Relaxed structures from a DFT study of these cases:
- a (001) superlattice of anatase TiO2 and GeO2; 2 and 2 cation planes in turn, stress-free
- rutile GeO2; stress-free

They can include metastable forms, forms that only their symmetry keeps from distorting, and reference structures, such as a clean host or a free molecule. Many lattices were held, and may come from another functional. Learned potentials proposed many of the starting structures, and made any amorphous part.

A crystal, started in the anatase structure (GeTiO4), relaxed in PBEsol with the lattice free:
{"group": "P2_1/m", "cell": {"a": 3.692, "b": 3.739, "c": 9.543, "beta": 90.89}, "sites": [["Ge", "2e", 0.0047, 0.75, 0.6182], ["O", "2e", 0.0031, 0.25, 0.5785], ["O", "2e", 0.0141, 0.75, 0.8176], ["O", "2e", 0.4676, 0.75, 0.08], ["O", "2e", 0.4935, 0.25, 0.3368], ["Ti", "2e", 0.4853, 0.25, 0.1275]]}

A crystal, started in the anatase structure (GeTiO4), relaxed in r2SCAN+rVV10 with the lattice free:
{"group": "P2_1/m", "cell": {"a": 3.694, "b": 3.735, "c": 9.471, "beta": 90.23}, "sites": [["Ge", "2e", 0.499, 0.25, 0.3822], ["O", "2e", 0.0015, 0.75, 0.6602], ["O", "2e", 0.0081, 0.25, 0.9183], ["O", "2e", 0.4965, 0.25, 0.1824], ["O", "2e", 0.4993, 0.75, 0.4202], ["Ti", "2e", 0.0037, 0.75, 0.8712]]}

A crystal, started in the anatase structure (GeTiO4), relaxed in LDA with the lattice free:
{"group": "P2_1/m", "cell": {"a": 3.661, "b": 3.696, "c": 9.483, "beta": 91.58}, "sites": [["Ge", "2e", 0.0083, 0.75, 0.6185], ["O", "2e", 0.0054, 0.25, 0.5786], ["O", "2e", 0.0248, 0.75, 0.8172], ["O", "2e", 0.4425, 0.75, 0.0782], ["O", "2e", 0.4884, 0.25, 0.3367], ["Ti", "2e", 0.4737, 0.25, 0.1272]]}
